Relaxed point defects in Ag2GeO3 (P212121)

Each is one defect in a periodic cell, named by the atoms that it adds and removes. Nearby atoms may have rearranged, and its site needn't be the most stable one. Unless it was free, the lattice is the bulk crystal's, which may come from another functional.

One interstitial Zn atom (Ag32Ge16O48Zn, charge +2), loosely relaxed in r2SCAN:
97
Lattice="9.3054 6.9873 0 9.3054 -6.9873 0 0 6.9873 -10.5697" pbc="T T T"
O 11.704 4.181 -10.542
O 8.085 3.832 -10.437
O 7.772 11.132 -10.094
O 12.441 11.046 -10.014
O 8.151 0.952 -9.875
Ge 7.122 2.418 -9.898
Ge 11.464 2.548 -9.9
O 8.025 8.224 -9.902
O 3.469 8.333 -9.895
Ge 6.902 9.642 -9.866
O 12.817 8.166 -9.806
Ge 11.622 9.522 -9.804
Ag 6.577 6.141 -9.251
Ag 15.866 6.036 -9.169
Ag 2.011 6.071 -9.163
Ag 11.225 6.16 -9.197
O 6.311 2.59 -8.36
O 10.723 2.55 -8.31
O 10.712 9.469 -8.295
O 6.042 9.553 -8.32
Ag 4.675 4.201 -8.155
Ag 9.27 4.27 -8.053
Ag 9.28 11.224 -8.102
Ag 13.92 4.231 -8.016
Ag 9.338 7.737 -7.654
Ag 14.099 7.799 -7.655
Ag 9.439 0.697 -7.624
O 12.593 5.929 -7.55
Ag 4.728 7.757 -7.641
O 3.285 5.978 -7.451
O 7.863 5.968 -7.549
O 17.233 5.951 -7.453
Ag 2.723 2.646 -6.608
Ag 7.485 2.605 -6.569
Ag 7.407 9.628 -6.563
Ag 12.078 2.619 -6.541
Ge 7.059 6.066 -5.971
Ge 11.718 6.064 -6.016
Ge 7.088 -0.899 -5.91
Ge 11.709 -0.896 -5.928
O 5.9 4.685 -5.913
O 10.595 4.656 -5.909
O 6.244 0.627 -5.766
O 1.24 4.73 -5.761
O 15.282 4.67 -5.815
O 10.906 7.595 -5.808
O 10.946 0.661 -5.712
O 6.271 7.606 -5.696
O 3.848 2.946 -4.854
O 8.588 2.881 -4.791
O 17.923 2.936 -4.761
O 13.271 2.915 -4.737
O 8.265 5.795 -4.673
O 12.891 5.85 -4.683
O 12.886 -1.155 -4.591
Ge 4.718 4.433 -4.584
Ge 9.412 4.406 -4.574
O 8.219 -1.124 -4.515
Ge 14.037 4.468 -4.54
Ge 9.371 -2.51 -4.423
Ag 4.93 1.013 -4.107
Ag 14.241 0.78 -3.994
Ag 9.789 0.967 -3.961
Ag 9.762 7.802 -4.006
Ag 16.383 2.195 -3.298
O 5.509 4.474 -3.011
O 10.246 4.501 -3.025
O 14.731 4.838 -2.959
Ag 2.366 2.734 -2.932
Ag 7.051 2.816 -2.888
O 10.172 -2.468 -2.83
Ag 11.746 2.772 -2.815
Ag 6.761 -0.166 -2.564
Ag 11.589 6.278 -2.456
Ag 11.559 -0.64 -2.434
Ag 6.874 6.123 -2.375
O 3.745 1.041 -2.236
O 8.512 1.127 -2.223
O 8.473 7.657 -2.228
O 13.08 0.989 -2.145
Ag 6.962 -2.655 -1.608
Ag 13.417 -2.574 -1.303
Ag 8.943 4.329 -1.294
Ag 13.428 4.492 -1.241
Zn 9.798 -2.631 -0.853
Ge 9.286 -6.337 -0.674
O 10.312 -4.857 -0.669
Ge 4.597 1.006 -0.694
Ge 9.224 0.924 -0.63
Ge 13.947 0.85 -0.61
O 10.488 2.198 -0.583
O 15.196 2.16 -0.62
O 5.731 2.411 -0.647
O 14.649 -0.726 -0.352
O 5.405 -0.522 -0.411
O 10.219 6.201 -0.38
O 9.876 -0.681 -0.33

One interstitial Zn atom (Ag32Ge16O48Zn), loosely relaxed in r2SCAN:
97
Lattice="9.3054 6.9873 0 9.3054 -6.9873 0 0 6.9873 -10.5697" pbc="T T T"
O 7.762 11.187 -10.238
O 7.615 4.153 -10.11
O 12.311 4.174 -10.141
O 12.317 11.091 -10.143
Ge 11.431 2.68 -9.955
O 8.02 8.211 -9.987
O 3.406 8.33 -9.974
Ge 6.964 9.661 -10.017
O 8.029 1.235 -9.93
Ge 6.851 2.606 -9.878
O 12.652 8.169 -9.923
Ge 11.509 9.565 -9.901
Ag 1.806 6.043 -9.32
Ag 11.148 6.125 -9.251
Ag 15.917 6.141 -9.252
Ag 6.523 6.105 -9.196
O 10.658 2.504 -8.377
O 6.148 9.638 -8.432
Zn 13.712 1.858 -8.314
O 6.052 2.502 -8.307
O 10.668 9.488 -8.348
Ag 4.501 4.12 -8.202
Ag 9.217 4.214 -8.178
Ag 13.867 4.488 -8.212
Ag 9.199 11.188 -8.148
Ag 9.367 0.721 -7.738
Ag 9.371 7.753 -7.715
Ag 14.033 7.754 -7.686
O 3.035 5.785 -7.57
O 7.987 5.981 -7.498
O 17.217 5.959 -7.523
O 12.492 6.128 -7.524
Ag 4.853 6.893 -7.018
Ag 12.044 2.544 -6.591
Ag 2.704 2.55 -6.593
Ag 7.434 2.579 -6.597
Ag 7.385 9.572 -6.606
Ge 11.585 -1.004 -5.971
Ge 7.054 -0.917 -5.981
O 1.174 4.584 -5.86
O 10.667 4.633 -5.932
O 5.992 4.723 -5.895
O 15.193 4.689 -5.949
Ge 7.268 6.019 -5.887
Ge 11.715 6.109 -5.943
O 6.275 0.625 -5.762
O 10.86 0.568 -5.769
O 10.863 7.602 -5.667
O 6.461 7.562 -5.614
O 8.657 2.841 -4.852
O 3.949 2.897 -4.872
O 13.254 2.875 -4.807
O 17.776 2.858 -4.762
O 3.593 5.8 -4.737
O 8.194 -1.191 -4.619
Ge 9.531 4.32 -4.574
Ge 4.755 4.417 -4.608
Ge 14.043 4.417 -4.584
O 8.397 5.725 -4.552
O 12.918 5.829 -4.639
Ge 9.293 -2.615 -4.526
Ag 5.093 0.949 -4.008
Ag 9.738 0.872 -3.972
Ag 14.431 0.921 -3.939
Ag 9.689 7.926 -3.922
O 10.167 -2.479 -3.001
O 10.378 4.432 -3.037
O 5.562 4.527 -3.046
O 14.866 4.549 -3.028
Ag 2.396 2.829 -2.938
Ag 7.087 2.816 -2.94
Ag 11.788 2.692 -2.849
Ag 16.307 2.82 -2.816
Ag 6.856 -0.668 -2.405
Ag 11.529 -0.747 -2.424
Ag 6.888 6.238 -2.374
Ag 11.567 6.309 -2.432
O 8.366 1.017 -2.283
O 3.719 1.073 -2.301
O 13.047 0.915 -2.234
O 17.588 1.019 -2.245
Ag 8.958 4.426 -1.401
Ag 8.802 -2.533 -1.291
Ag 13.504 -2.546 -1.335
Ag 13.521 4.447 -1.306
Ge 4.576 0.975 -0.773
Ge 9.164 -6.04 -0.724
O 10.316 -4.641 -0.735
Ge 9.206 0.911 -0.737
Ge 13.847 0.885 -0.662
O 10.356 2.297 -0.678
O 5.706 2.386 -0.701
O 14.969 2.3 -0.624
O 9.994 -0.617 -0.468
O 10.029 6.438 -0.526
O 14.665 -0.63 -0.383
O 5.344 -0.542 -0.412

One interstitial Zn atom (Ag32Ge16O48Zn, charge +1, atomic moments summing to 0.8 μB), loosely relaxed in r2SCAN:
97
Lattice="9.3054 6.9873 0 9.3054 -6.9873 0 0 6.9873 -10.5697" pbc="T T T"
O 7.764 11.189 -10.229
O 7.63 4.157 -10.111
O 12.332 4.183 -10.137
O 12.322 11.093 -10.143
O 8.023 8.211 -9.971
Ge 6.971 9.662 -10.009
O 8.054 1.242 -9.917
Ge 6.868 2.607 -9.875
Ge 11.46 2.687 -9.95
O 12.664 8.172 -9.921
O 3.432 8.335 -9.946
Ge 11.516 9.564 -9.896
Ag 1.821 6.063 -9.318
Ag 11.152 6.141 -9.252
Ag 15.929 6.165 -9.259
Ag 6.532 6.119 -9.199
O 10.705 2.515 -8.359
O 6.148 9.648 -8.424
Zn 13.729 1.863 -8.298
O 6.069 2.503 -8.305
O 10.68 9.494 -8.34
Ag 4.505 4.116 -8.226
Ag 9.218 4.218 -8.195
Ag 13.892 4.517 -8.226
Ag 9.206 11.2 -8.155
Ag 9.372 0.733 -7.72
Ag 9.369 7.759 -7.705
Ag 14.027 7.76 -7.679
O 3.031 5.804 -7.561
O 7.97 5.985 -7.508
O 17.209 5.97 -7.527
O 12.478 6.121 -7.529
Ag 4.83 6.87 -7.011
Ag 2.702 2.573 -6.591
Ag 7.426 2.591 -6.598
Ag 12.032 2.606 -6.611
Ag 7.385 9.589 -6.602
Ge 11.572 -0.995 -5.96
Ge 7.045 -0.91 -5.985
O 15.186 4.693 -5.964
Ge 11.698 6.111 -5.95
O 1.163 4.593 -5.865
O 10.643 4.637 -5.942
O 5.976 4.718 -5.9
Ge 7.249 6.014 -5.9
O 6.261 0.629 -5.755
O 10.862 0.584 -5.764
O 6.421 7.557 -5.654
O 10.857 7.609 -5.669
O 8.64 2.84 -4.857
O 3.943 2.887 -4.871
O 13.245 2.867 -4.866
O 17.777 2.851 -4.769
O 3.583 5.794 -4.732
O 8.184 -1.194 -4.624
Ge 9.51 4.322 -4.58
Ge 4.746 4.408 -4.607
Ge 14.029 4.412 -4.61
O 8.38 5.733 -4.564
O 12.901 5.82 -4.65
Ge 9.285 -2.616 -4.529
Ag 5.077 0.93 -4.001
Ag 9.72 0.865 -3.97
Ag 14.417 0.91 -3.949
Ag 9.695 7.917 -3.918
O 10.162 -2.484 -3.006
O 10.368 4.416 -3.048
O 5.563 4.522 -3.05
O 14.843 4.521 -3.049
Ag 11.775 2.677 -2.852
Ag 2.396 2.824 -2.93
Ag 7.079 2.799 -2.933
Ag 16.302 2.803 -2.822
Ag 6.852 -0.697 -2.416
Ag 11.529 -0.748 -2.419
Ag 6.897 6.237 -2.379
Ag 11.57 6.288 -2.429
O 8.362 0.999 -2.268
O 3.721 1.061 -2.279
O 13.053 0.925 -2.232
O 17.609 1.018 -2.238
Ag 8.964 4.411 -1.396
Ag 8.807 -2.547 -1.297
Ag 13.518 -2.548 -1.337
Ag 13.522 4.425 -1.313
Ge 4.59 0.966 -0.76
Ge 9.182 -6.042 -0.716
O 10.336 -4.642 -0.715
Ge 9.208 0.904 -0.724
Ge 13.859 0.893 -0.661
O 10.356 2.292 -0.667
O 5.713 2.38 -0.69
O 14.987 2.302 -0.622
O 9.991 -0.627 -0.453
O 10.037 6.43 -0.517
O 5.343 -0.557 -0.398
O 14.679 -0.624 -0.389
